Relaxed structures from a DFT study of these cases:
- a 2-atom Au cluster on bare tetragonal W2N(001), of the β-Mo2N type
- a single Au adatom on bare tetragonal W2N(001), of the β-Mo2N type
- a 3-atom Au cluster on bare tetragonal W2N(001), of the β-Mo2N type
- a 4-atom Au cluster on bare tetragonal W2N(001), of the β-Mo2N type
- a 5-atom Au cluster on bare tetragonal W2N(001), of the β-Mo2N type
- a 6-atom Au cluster on bare tetragonal W2N(001), of the β-Mo2N type

They can include metastable forms and reference structures, such as a clean host or a free molecule. Learned potentials proposed many of the starting structures, and made any amorphous part.

A slab (Au5N32W64, net moment 0.1 μB), relaxed in r2SCAN+rVV10 with the first 48 atoms held:
101
Lattice="12.1025 0 0 0 12.1025 0 0 0 24.8" pbc="T T F"
W 3.026 0 2
W 9.077 0 2
W 0 3.026 2
W 6.051 3.026 2
W 3.026 6.051 2
W 9.077 6.051 2
W 0 9.077 2
W 6.051 9.077 2
N 4.538 1.513 2.143
N 10.59 1.513 2.143
N 1.513 4.538 2.143
N 7.564 4.538 2.143
N 4.538 7.564 2.143
N 10.59 7.564 2.143
N 1.513 10.59 2.143
N 7.564 10.59 2.143
W 0 0 2.286
W 6.051 0 2.286
W 3.026 3.026 2.286
W 9.077 3.026 2.286
W 0 6.051 2.286
W 6.051 6.051 2.286
W 3.026 9.077 2.286
W 9.077 9.077 2.286
W 1.513 1.513 3.96
W 7.564 1.513 3.96
W 4.538 4.538 3.96
W 10.59 4.538 3.96
W 1.513 7.564 3.96
W 7.564 7.564 3.96
W 4.538 10.59 3.96
W 10.59 10.59 3.96
N 3.026 0 4.103
N 9.077 0 4.103
N 0 3.026 4.103
N 6.051 3.026 4.103
N 3.026 6.051 4.103
N 9.077 6.051 4.103
N 0 9.077 4.103
N 6.051 9.077 4.103
W 4.538 1.513 4.246
W 10.59 1.513 4.246
W 1.513 4.538 4.246
W 7.564 4.538 4.246
W 4.538 7.564 4.246
W 10.59 7.564 4.246
W 1.513 10.59 4.246
W 7.564 10.59 4.246
W 0.001 0.001 5.896
W 6.052 0.001 6.103
N 1.498 1.498 6.088
N 7.557 1.523 6.08
W 9.052 3.051 6.139
N 4.534 4.534 6.082
N 10.582 4.548 6.081
W 0.001 6.052 6.102
W 6.051 6.051 6.127
N 1.523 7.557 6.08
N 7.571 7.571 6.081
W 3.051 9.052 6.138
N 4.548 10.582 6.081
N 10.607 10.607 6.088
W 3.021 3.021 6.165
W 9.082 9.082 6.165
W 3.071 0.047 6.306
W 6.059 3.03 6.349
W 0.048 3.071 6.306
W 9.072 6.044 6.348
W 3.03 6.059 6.349
W 12.056 9.032 6.306
W 6.044 9.072 6.348
W 9.032 12.056 6.306
N 0 0 7.912
W 10.616 1.487 7.932
W 1.487 10.616 7.932
W 4.518 1.449 8.022
W 1.449 4.518 8.022
W 7.555 4.549 7.977
W 4.549 7.555 7.977
W 10.653 7.583 8.022
W 7.584 10.653 8.022
W 7.653 1.471 8.105
W 1.633 1.633 8.119
W 10.629 4.449 8.105
W 4.563 4.563 8.079
W 7.539 7.539 8.079
W 1.471 7.653 8.105
W 10.469 10.469 8.118
W 4.449 10.629 8.105
N 6.051 0 8.253
N 9.036 3.065 8.321
N 0 6.051 8.253
N 3.066 9.036 8.321
N 3.117 3.117 8.365
N 6.051 6.051 8.391
N 8.984 8.984 8.364
Au 12.059 2.758 9.949
Au 0.043 9.346 9.95
Au 2.758 12.059 9.949
Au 9.347 0.043 9.95
Au 0.001 0 10.549

A slab (Au5N32W64), relaxed in RPBE with the first 48 atoms held:
101
Lattice="12.1025 0 0 0 12.1025 0 0 0 24.8" pbc="T T F"
W 3.026 0 2
W 9.077 0 2
W 0 3.026 2
W 6.051 3.026 2
W 3.026 6.051 2
W 9.077 6.051 2
W 0 9.077 2
W 6.051 9.077 2
N 4.538 1.513 2.143
N 10.59 1.513 2.143
N 1.513 4.538 2.143
N 7.564 4.538 2.143
N 4.538 7.564 2.143
N 10.59 7.564 2.143
N 1.513 10.59 2.143
N 7.564 10.59 2.143
W 0 0 2.286
W 6.051 0 2.286
W 3.026 3.026 2.286
W 9.077 3.026 2.286
W 0 6.051 2.286
W 6.051 6.051 2.286
W 3.026 9.077 2.286
W 9.077 9.077 2.286
W 1.513 1.513 3.96
W 7.564 1.513 3.96
W 4.538 4.538 3.96
W 10.59 4.538 3.96
W 1.513 7.564 3.96
W 7.564 7.564 3.96
W 4.538 10.59 3.96
W 10.59 10.59 3.96
N 3.026 0 4.103
N 9.077 0 4.103
N 0 3.026 4.103
N 6.051 3.026 4.103
N 3.026 6.051 4.103
N 9.077 6.051 4.103
N 0 9.077 4.103
N 6.051 9.077 4.103
W 4.538 1.513 4.246
W 10.59 1.513 4.246
W 1.513 4.538 4.246
W 7.564 4.538 4.246
W 4.538 7.564 4.246
W 10.59 7.564 4.246
W 1.513 10.59 4.246
W 7.564 10.59 4.246
W 0 0 6.013
N 1.506 1.506 6.136
N 7.557 1.521 6.136
N 4.534 4.534 6.138
N 10.582 4.545 6.135
N 1.521 7.557 6.136
N 7.569 7.569 6.137
N 4.545 10.582 6.135
N 10.597 10.597 6.136
W 6.051 0 6.2
W 3.019 3.019 6.24
W 9.067 3.035 6.21
W 0 6.051 6.2
W 6.051 6.051 6.2
W 3.035 9.067 6.21
W 9.084 9.084 6.239
W 3.054 0.026 6.377
W 6.057 3.03 6.413
W 0.026 3.054 6.377
W 9.072 6.045 6.413
W 3.03 6.057 6.413
W 12.077 9.049 6.376
W 6.045 9.072 6.413
W 9.049 12.077 6.376
N 0 0 8.073
W 4.52 1.469 8.125
W 10.603 1.498 8.067
W 1.469 4.52 8.125
W 7.558 4.544 8.082
W 4.544 7.558 8.082
W 10.633 7.583 8.124
W 1.498 10.604 8.067
W 7.583 10.633 8.124
W 7.624 1.469 8.196
W 1.597 1.597 8.211
W 10.633 4.477 8.196
W 4.564 4.564 8.17
W 7.539 7.539 8.169
W 1.469 7.624 8.196
W 10.506 10.506 8.21
W 4.477 10.633 8.196
N 6.051 0 8.403
N 9.041 3.061 8.43
N 0 6.051 8.403
N 3.061 9.041 8.43
N 3.096 3.096 8.465
N 6.051 6.051 8.524
N 9.006 9.006 8.465
Au 9.295 0.015 10.136
Au 12.087 2.806 10.136
Au 0.015 9.295 10.136
Au 2.806 12.087 10.136
Au -0.001 -0.001 10.856

A slab (Au5N32W64, net moment 0.1 μB), relaxed in r2SCAN+rVV10 with the first 48 atoms held:
101
Lattice="12.1025 0 0 0 12.1025 0 0 0 24.8" pbc="T T F"
W 3.026 0 2
W 9.077 0 2
W 0 3.026 2
W 6.051 3.026 2
W 3.026 6.051 2
W 9.077 6.051 2
W 0 9.077 2
W 6.051 9.077 2
N 4.538 1.513 2.143
N 10.59 1.513 2.143
N 1.513 4.538 2.143
N 7.564 4.538 2.143
N 4.538 7.564 2.143
N 10.59 7.564 2.143
N 1.513 10.59 2.143
N 7.564 10.59 2.143
W 0 0 2.286
W 6.051 0 2.286
W 3.026 3.026 2.286
W 9.077 3.026 2.286
W 0 6.051 2.286
W 6.051 6.051 2.286
W 3.026 9.077 2.286
W 9.077 9.077 2.286
W 1.513 1.513 3.96
W 7.564 1.513 3.96
W 4.538 4.538 3.96
W 10.59 4.538 3.96
W 1.513 7.564 3.96
W 7.564 7.564 3.96
W 4.538 10.59 3.96
W 10.59 10.59 3.96
N 3.026 0 4.103
N 9.077 0 4.103
N 0 3.026 4.103
N 6.051 3.026 4.103
N 3.026 6.051 4.103
N 9.077 6.051 4.103
N 0 9.077 4.103
N 6.051 9.077 4.103
W 4.538 1.513 4.246
W 10.59 1.513 4.246
W 1.513 4.538 4.246
W 7.564 4.538 4.246
W 4.538 7.564 4.246
W 10.59 7.564 4.246
W 1.513 10.59 4.246
W 7.564 10.59 4.246
N 7.565 1.511 6.037
N 10.588 10.591 6.037
W 6.067 0.013 6.099
N 1.504 1.508 6.07
W 3.031 3.022 6.143
W 9.064 3.009 6.102
N 4.54 4.537 6.1
N 10.585 4.53 6.07
W 6.055 6.046 6.143
W 12.099 6.056 6.142
N 1.512 7.566 6.1
N 7.569 7.573 6.07
W 3.022 9.081 6.143
W 9.09 9.093 6.1
N 4.547 10.595 6.07
W 12.087 12.09 6.1
W 3.026 0 6.329
W 9.077 0.001 6.348
W 6.056 3.021 6.325
W 12.089 3.012 6.349
W 3.025 6.052 6.339
W 9.077 6.051 6.329
W 6.065 9.091 6.349
W 12.099 9.081 6.323
W 4.55 1.507 7.99
W 10.589 1.51 7.997
W 1.524 4.55 7.961
W 7.569 4.528 7.99
W 4.528 7.553 7.961
W 10.585 7.576 7.99
W 1.501 10.594 7.99
W 7.566 10.591 7.997
W 1.564 1.536 8.073
W 7.57 1.513 8.139
W 4.583 4.494 8.13
W 10.611 4.588 8.073
W 7.541 7.515 8.072
W 1.467 7.611 8.129
W 4.488 10.567 8.073
W 10.587 10.593 8.137
N 0.027 0.029 8.241
N 9.107 3.053 8.246
N 9.049 9.05 8.241
N 6.026 12.075 8.24
N 3.018 3.044 8.344
N 0.018 6.044 8.344
N 6.033 6.059 8.344
N 3.033 9.059 8.345
Au 6.133 2.942 9.943
Au 12.013 9.166 9.946
Au 8.083 0.987 10.625
Au 10.04 11.137 10.609
Au 9.066 12.099 12.873

A slab (Au5N32W64), relaxed in RPBE with the first 48 atoms held:
101
Lattice="12.1025 0 0 0 12.1025 0 0 0 24.8" pbc="T T F"
W 3.026 0 2
W 9.077 0 2
W 0 3.026 2
W 6.051 3.026 2
W 3.026 6.051 2
W 9.077 6.051 2
W 0 9.077 2
W 6.051 9.077 2
N 4.538 1.513 2.143
N 10.59 1.513 2.143
N 1.513 4.538 2.143
N 7.564 4.538 2.143
N 4.538 7.564 2.143
N 10.59 7.564 2.143
N 1.513 10.59 2.143
N 7.564 10.59 2.143
W 0 0 2.286
W 6.051 0 2.286
W 3.026 3.026 2.286
W 9.077 3.026 2.286
W 0 6.051 2.286
W 6.051 6.051 2.286
W 3.026 9.077 2.286
W 9.077 9.077 2.286
W 1.513 1.513 3.96
W 7.564 1.513 3.96
W 4.538 4.538 3.96
W 10.59 4.538 3.96
W 1.513 7.564 3.96
W 7.564 7.564 3.96
W 4.538 10.59 3.96
W 10.59 10.59 3.96
N 3.026 0 4.103
N 9.077 0 4.103
N 0 3.026 4.103
N 6.051 3.026 4.103
N 3.026 6.051 4.103
N 9.077 6.051 4.103
N 0 9.077 4.103
N 6.051 9.077 4.103
W 4.538 1.513 4.246
W 10.59 1.513 4.246
W 1.513 4.538 4.246
W 7.564 4.538 4.246
W 4.538 7.564 4.246
W 10.59 7.564 4.246
W 1.513 10.59 4.246
W 7.564 10.59 4.246
N 1.507 1.51 6.126
N 7.567 1.51 6.098
N 10.587 4.533 6.126
N 7.567 7.57 6.126
N 4.544 10.593 6.126
N 10.587 10.592 6.098
W 6.071 0.017 6.195
W 3.031 3.025 6.215
W 9.06 3.006 6.196
N 4.541 4.536 6.154
W 6.052 6.046 6.216
W -0.001 6.056 6.215
N 1.511 7.566 6.153
W 3.021 9.078 6.215
W 9.094 9.097 6.194
W 12.083 12.086 6.195
W 3.026 0 6.394
W 9.077 0 6.433
W 6.055 3.022 6.402
W 12.09 3.013 6.413
W 3.025 6.051 6.406
W 9.077 6.052 6.393
W 6.064 9.09 6.413
W 12.099 9.08 6.401
W 4.546 1.516 8.101
W 10.592 1.514 8.111
W 1.52 4.546 8.072
W 7.561 4.531 8.101
W 4.531 7.557 8.071
W 10.593 7.572 8.1
W 1.504 10.586 8.1
W 7.563 10.588 8.111
W 1.548 1.53 8.16
W 4.574 4.503 8.22
W 10.606 4.574 8.16
W 7.547 7.529 8.16
W 1.477 7.601 8.219
W 4.503 10.573 8.16
W 7.564 1.515 8.254
W 10.591 10.589 8.253
N 0.028 0.028 8.383
N 9.105 3.054 8.384
N 9.05 9.049 8.382
N 6.024 12.075 8.382
N 3.01 3.039 8.464
N 0.014 6.036 8.464
N 6.038 6.067 8.464
N 3.041 9.063 8.464
Au 6.106 2.971 10.132
Au 12.044 9.135 10.133
Au 8.079 0.998 10.816
Au 10.063 11.116 10.809
Au 9.073 0 13.134

A slab (Au6N32W64), relaxed in PBEsol with the first 48 atoms held:
102
Lattice="12.1025 0 0 0 12.1025 0 0 0 24.8" pbc="T T F"
W 3.026 0 2
W 9.077 0 2
W 0 3.026 2
W 6.051 3.026 2
W 3.026 6.051 2
W 9.077 6.051 2
W 0 9.077 2
W 6.051 9.077 2
N 4.538 1.513 2.143
N 10.59 1.513 2.143
N 1.513 4.538 2.143
N 7.564 4.538 2.143
N 4.538 7.564 2.143
N 10.59 7.564 2.143
N 1.513 10.59 2.143
N 7.564 10.59 2.143
W 0 0 2.286
W 6.051 0 2.286
W 3.026 3.026 2.286
W 9.077 3.026 2.286
W 0 6.051 2.286
W 6.051 6.051 2.286
W 3.026 9.077 2.286
W 9.077 9.077 2.286
W 1.513 1.513 3.96
W 7.564 1.513 3.96
W 4.538 4.538 3.96
W 10.59 4.538 3.96
W 1.513 7.564 3.96
W 7.564 7.564 3.96
W 4.538 10.59 3.96
W 10.59 10.59 3.96
N 3.026 0 4.103
N 9.077 0 4.103
N 0 3.026 4.103
N 6.051 3.026 4.103
N 3.026 6.051 4.103
N 9.077 6.051 4.103
N 0 9.077 4.103
N 6.051 9.077 4.103
W 4.538 1.513 4.246
W 10.59 1.513 4.246
W 1.513 4.538 4.246
W 7.564 4.538 4.246
W 4.538 7.564 4.246
W 10.59 7.564 4.246
W 1.513 10.59 4.246
W 7.564 10.59 4.246
W 0 0 6.019
W 6.051 0 6.063
N 1.507 1.507 6.09
N 7.559 1.518 6.06
W 3.007 3.007 6.148
W 9.07 3.032 6.127
N 4.535 4.535 6.061
N 10.584 4.543 6.06
W 0 6.051 6.063
W 6.051 6.051 6.117
N 1.518 7.559 6.06
N 7.567 7.567 6.061
W 3.032 9.07 6.127
W 9.096 9.095 6.147
N 4.543 10.584 6.06
N 10.595 10.595 6.089
W 3.03 0.008 6.314
W 0.008 3.03 6.314
W 6.051 3.044 6.3
W 3.045 6.051 6.3
W 9.059 6.051 6.301
W 6.051 9.058 6.3
W 12.095 9.072 6.314
W 9.073 12.095 6.314
W 4.547 1.473 7.986
W 10.604 1.499 8.002
W 1.473 4.547 7.986
W 7.549 4.554 7.958
W 4.554 7.549 7.958
W 10.63 7.556 7.986
W 1.499 10.604 8.001
W 7.556 10.629 7.986
N 0 0 8.082
W 7.594 1.534 8.081
W 4.539 4.539 8.051
W 10.569 4.507 8.081
W 1.534 7.594 8.081
W 7.563 7.563 8.05
W 4.507 10.569 8.081
N 6.051 0 8.169
W 1.565 1.565 8.162
N 0 6.051 8.169
W 10.537 10.537 8.161
N 3.069 3.069 8.308
N 9.036 3.066 8.292
N 6.051 6.051 8.34
N 3.066 9.036 8.292
N 9.033 9.033 8.307
Au 8.922 0.064 9.88
Au 12.041 3.179 9.88
Au 0.064 8.923 9.88
Au 3.179 12.041 9.88
Au 0.951 0.951 10.831
Au 11.141 11.141 10.836

A slab (Au6N32W64), relaxed in PBEsol with the first 48 atoms held:
102
Lattice="12.1025 0 0 0 12.1025 0 0 0 24.8" pbc="T T F"
W 3.026 0 2
W 9.077 0 2
W 0 3.026 2
W 6.051 3.026 2
W 3.026 6.051 2
W 9.077 6.051 2
W 0 9.077 2
W 6.051 9.077 2
N 4.538 1.513 2.143
N 10.59 1.513 2.143
N 1.513 4.538 2.143
N 7.564 4.538 2.143
N 4.538 7.564 2.143
N 10.59 7.564 2.143
N 1.513 10.59 2.143
N 7.564 10.59 2.143
W 0 0 2.286
W 6.051 0 2.286
W 3.026 3.026 2.286
W 9.077 3.026 2.286
W 0 6.051 2.286
W 6.051 6.051 2.286
W 3.026 9.077 2.286
W 9.077 9.077 2.286
W 1.513 1.513 3.96
W 7.564 1.513 3.96
W 4.538 4.538 3.96
W 10.59 4.538 3.96
W 1.513 7.564 3.96
W 7.564 7.564 3.96
W 4.538 10.59 3.96
W 10.59 10.59 3.96
N 3.026 0 4.103
N 9.077 0 4.103
N 0 3.026 4.103
N 6.051 3.026 4.103
N 3.026 6.051 4.103
N 9.077 6.051 4.103
N 0 9.077 4.103
N 6.051 9.077 4.103
W 4.538 1.513 4.246
W 10.59 1.513 4.246
W 1.513 4.538 4.246
W 7.564 4.538 4.246
W 4.538 7.564 4.246
W 10.59 7.564 4.246
W 1.513 10.59 4.246
W 7.564 10.59 4.246
W 9.076 3.025 6.015
N 1.518 1.507 6.062
N 7.571 1.52 6.091
W 3.028 3.025 6.06
N 4.533 4.543 6.058
N 10.586 4.534 6.086
W 12.083 6.032 6.145
W 6.045 6.057 6.13
N 1.513 7.564 6.06
N 7.558 7.569 6.061
W 3.028 9.079 6.118
W 9.077 9.079 6.06
N 4.544 10.595 6.061
N 10.594 10.585 6.058
W 0.006 12.096 6.13
W 6.07 0.019 6.151
W 0.001 3.029 6.312
W 6.049 3.02 6.316
W 3.025 6.074 6.298
W 9.08 6.052 6.311
W 0.022 9.077 6.298
W 6.038 9.079 6.303
W 3.028 12.089 6.303
W 9.071 12.1 6.316
W 10.571 1.531 8.002
W 4.527 1.555 7.988
W 1.526 4.498 7.985
W 7.582 4.52 8.002
W 1.505 7.556 8.05
W 4.52 7.582 7.959
W 10.549 7.577 7.985
W 1.531 10.571 7.959
W 7.606 10.578 7.988
W 1.474 1.496 8.084
N 9.065 3.013 8.077
W 4.565 4.571 8.079
W 7.548 7.525 8.084
W 4.538 10.589 8.052
W 10.622 10.616 8.079
W 7.503 1.452 8.165
N 3.027 3.026 8.164
W 10.635 4.584 8.156
N 9.077 9.078 8.164
N 0.035 6.086 8.304
N 6.013 6.093 8.296
N 3.021 9.072 8.339
N 0.042 12.065 8.296
N 6.003 12.054 8.312
Au 0.146 2.991 9.882
Au 5.886 3.109 9.878
Au 9.043 6.198 9.882
Au 9.161 11.937 9.878
Au 9.909 3.858 10.751
Au 8 1.949 10.892

A slab (Au6N32W64), relaxed in PBEsol with the first 48 atoms held:
102
Lattice="12.1025 0 0 0 12.1025 0 0 0 24.8" pbc="T T F"
W 3.026 0 2
W 9.077 0 2
W 0 3.026 2
W 6.051 3.026 2
W 3.026 6.051 2
W 9.077 6.051 2
W 0 9.077 2
W 6.051 9.077 2
N 4.538 1.513 2.143
N 10.59 1.513 2.143
N 1.513 4.538 2.143
N 7.564 4.538 2.143
N 4.538 7.564 2.143
N 10.59 7.564 2.143
N 1.513 10.59 2.143
N 7.564 10.59 2.143
W 0 0 2.286
W 6.051 0 2.286
W 3.026 3.026 2.286
W 9.077 3.026 2.286
W 0 6.051 2.286
W 6.051 6.051 2.286
W 3.026 9.077 2.286
W 9.077 9.077 2.286
W 1.513 1.513 3.96
W 7.564 1.513 3.96
W 4.538 4.538 3.96
W 10.59 4.538 3.96
W 1.513 7.564 3.96
W 7.564 7.564 3.96
W 4.538 10.59 3.96
W 10.59 10.59 3.96
N 3.026 0 4.103
N 9.077 0 4.103
N 0 3.026 4.103
N 6.051 3.026 4.103
N 3.026 6.051 4.103
N 9.077 6.051 4.103
N 0 9.077 4.103
N 6.051 9.077 4.103
W 4.538 1.513 4.246
W 10.59 1.513 4.246
W 1.513 4.538 4.246
W 7.564 4.538 4.246
W 4.538 7.564 4.246
W 10.59 7.564 4.246
W 1.513 10.59 4.246
W 7.564 10.59 4.246
W 0.011 0.021 6.07
W 6.059 0.003 6.123
N 1.517 1.521 6.064
N 7.564 1.516 6.066
W 3.02 3.01 6.129
W 9.087 3.046 6.138
N 4.544 4.532 6.051
N 10.585 4.547 6.071
W 12.097 6.044 6.073
W 6.044 6.056 6.061
N 1.51 7.554 6.071
N 7.557 7.565 6.071
W 3.023 9.06 6.125
W 9.057 9.071 6.14
N 4.544 10.584 6.06
N 10.594 10.598 6.068
W 3.072 0.011 6.295
W 6.027 3 6.309
W 12.092 3.034 6.327
W 3.03 6.049 6.309
W 9.088 6.051 6.341
W 0 9.08 6.304
W 6.055 9.08 6.32
W 9.071 12.087 6.313
W 4.539 7.547 7.949
W 4.547 1.491 7.967
W 10.614 1.488 7.983
W 4.498 4.513 8.044
W 1.487 4.552 7.987
W 7.539 4.595 7.997
W 10.635 7.553 8.031
W 1.486 10.609 7.975
W 7.556 10.602 7.969
W 1.539 1.523 8.088
W 7.58 1.504 8.056
W 1.569 7.635 8.084
W 7.614 7.55 8.114
W 10.574 10.531 8.079
W 4.534 10.592 8.052
W 10.55 4.448 8.17
N 0.027 6.049 8.171
N 5.987 6.062 8.178
N 12.093 12.093 8.191
N 6.049 0.002 8.341
N 3.057 3.004 8.313
N 9.031 2.992 8.301
N 3.074 9.099 8.305
N 9.037 9.102 8.305
Au 0.075 2.918 9.866
Au 0.141 9.227 9.878
Au 8.252 5.975 10.188
Au 10.499 7.462 10.731
Au 10.559 4.698 10.872
Au 9.194 6.162 12.704

A slab (Au6N32W64, net moment 0.2 μB), relaxed in r2SCAN+rVV10 with the first 48 atoms held:
102
Lattice="12.1025 0 0 0 12.1025 0 0 0 24.8" pbc="T T F"
W 3.026 0 2
W 9.077 0 2
W 0 3.026 2
W 6.051 3.026 2
W 3.026 6.051 2
W 9.077 6.051 2
W 0 9.077 2
W 6.051 9.077 2
N 4.538 1.513 2.143
N 10.59 1.513 2.143
N 1.513 4.538 2.143
N 7.564 4.538 2.143
N 4.538 7.564 2.143
N 10.59 7.564 2.143
N 1.513 10.59 2.143
N 7.564 10.59 2.143
W 0 0 2.286
W 6.051 0 2.286
W 3.026 3.026 2.286
W 9.077 3.026 2.286
W 0 6.051 2.286
W 6.051 6.051 2.286
W 3.026 9.077 2.286
W 9.077 9.077 2.286
W 1.513 1.513 3.96
W 7.564 1.513 3.96
W 4.538 4.538 3.96
W 10.59 4.538 3.96
W 1.513 7.564 3.96
W 7.564 7.564 3.96
W 4.538 10.59 3.96
W 10.59 10.59 3.96
N 3.026 0 4.103
N 9.077 0 4.103
N 0 3.026 4.103
N 6.051 3.026 4.103
N 3.026 6.051 4.103
N 9.077 6.051 4.103
N 0 9.077 4.103
N 6.051 9.077 4.103
W 4.538 1.513 4.246
W 10.59 1.513 4.246
W 1.513 4.538 4.246
W 7.564 4.538 4.246
W 4.538 7.564 4.246
W 10.59 7.564 4.246
W 1.513 10.59 4.246
W 7.564 10.59 4.246
W 0 0 5.986
W 6.051 0.001 6.019
W 0.001 6.051 6.019
N 1.501 1.501 6.106
N 7.557 1.516 6.07
W 9.07 3.032 6.143
N 4.534 4.534 6.067
N 10.59 4.548 6.071
W 6.051 6.051 6.111
N 1.516 7.556 6.07
N 7.57 7.57 6.067
W 3.032 9.07 6.143
N 4.548 10.59 6.071
N 10.603 10.603 6.108
W 3.003 3.003 6.162
W 9.099 9.099 6.163
W 3.026 0.004 6.335
W 0.004 3.026 6.335
W 6.045 3.039 6.317
W 3.039 6.045 6.317
W 9.062 6.056 6.316
W 6.056 9.062 6.316
W 12.098 9.076 6.335
W 9.076 12.097 6.335
W 4.562 1.453 7.985
W 10.623 1.479 7.996
W 1.453 4.562 7.985
W 7.534 4.569 7.957
W 4.569 7.534 7.957
W 10.649 7.539 7.984
W 1.479 10.623 7.996
W 7.539 10.649 7.984
W 7.621 1.565 8.098
W 4.525 4.525 8.064
W 10.533 4.477 8.099
N 12.101 6.05 8.114
W 1.566 7.622 8.098
W 7.574 7.574 8.064
W 4.477 10.533 8.099
N 6.05 12.101 8.114
N 12.101 12.101 8.057
W 1.594 1.594 8.182
W 10.505 10.505 8.183
N 9.033 3.065 8.344
N 3.065 9.034 8.344
N 3.078 3.078 8.351
N 6.049 6.049 8.353
N 9.02 9.02 8.351
Au 8.882 0.064 9.922
Au 12.037 3.218 9.922
Au 0.064 8.882 9.922
Au 3.218 12.038 9.922
Au 0.962 0.962 10.831
Au 11.13 11.129 10.836

A slab (Au6N32W64), relaxed in RPBE with the first 48 atoms held:
102
Lattice="12.1025 0 0 0 12.1025 0 0 0 24.8" pbc="T T F"
W 3.026 0 2
W 9.077 0 2
W 0 3.026 2
W 6.051 3.026 2
W 3.026 6.051 2
W 9.077 6.051 2
W 0 9.077 2
W 6.051 9.077 2
N 4.538 1.513 2.143
N 10.59 1.513 2.143
N 1.513 4.538 2.143
N 7.564 4.538 2.143
N 4.538 7.564 2.143
N 10.59 7.564 2.143
N 1.513 10.59 2.143
N 7.564 10.59 2.143
W 0 0 2.286
W 6.051 0 2.286
W 3.026 3.026 2.286
W 9.077 3.026 2.286
W 0 6.051 2.286
W 6.051 6.051 2.286
W 3.026 9.077 2.286
W 9.077 9.077 2.286
W 1.513 1.513 3.96
W 7.564 1.513 3.96
W 4.538 4.538 3.96
W 10.59 4.538 3.96
W 1.513 7.564 3.96
W 7.564 7.564 3.96
W 4.538 10.59 3.96
W 10.59 10.59 3.96
N 3.026 0 4.103
N 9.077 0 4.103
N 0 3.026 4.103
N 6.051 3.026 4.103
N 3.026 6.051 4.103
N 9.077 6.051 4.103
N 0 9.077 4.103
N 6.051 9.077 4.103
W 4.538 1.513 4.246
W 10.59 1.513 4.246
W 1.513 4.538 4.246
W 7.564 4.538 4.246
W 4.538 7.564 4.246
W 10.59 7.564 4.246
W 1.513 10.59 4.246
W 7.564 10.59 4.246
W 0 0 6.121
W 6.051 0 6.136
N 7.563 1.516 6.116
N 4.532 4.532 6.124
N 10.587 4.54 6.116
W 0 6.051 6.136
N 1.516 7.563 6.116
N 7.571 7.571 6.123
N 4.54 10.587 6.116
N 1.506 1.506 6.162
W 3.002 3.002 6.241
W 9.076 3.027 6.209
W 6.051 6.051 6.192
W 3.027 9.076 6.209
W 9.1 9.1 6.241
N 10.596 10.596 6.162
W 3.022 0.004 6.408
W 0.003 3.022 6.408
W 6.05 3.04 6.382
W 3.04 6.05 6.381
W 9.062 6.053 6.381
W 6.053 9.062 6.381
W 12.099 9.081 6.408
W 9.081 12.099 6.408
W 4.545 1.474 8.096
W 10.6 1.502 8.11
W 1.474 4.545 8.096
W 7.549 4.553 8.065
W 4.553 7.549 8.065
W 10.629 7.558 8.096
W 1.502 10.6 8.11
W 7.558 10.628 8.096
N 0 0 8.231
W 7.599 1.53 8.186
W 4.548 4.548 8.153
W 10.572 4.504 8.186
W 1.53 7.599 8.186
W 7.555 7.555 8.153
W 4.504 10.572 8.186
N 6.051 0 8.281
W 1.565 1.565 8.284
N 0 6.051 8.281
W 10.538 10.538 8.284
N 9.039 3.064 8.434
N 3.064 9.039 8.434
N 3.077 3.077 8.459
N 6.051 6.051 8.498
N 9.026 9.026 8.458
Au 8.84 0.071 10.121
Au 12.031 3.263 10.121
Au 0.071 8.841 10.121
Au 3.262 12.031 10.121
Au 0.998 0.998 11.104
Au 11.108 11.109 11.101
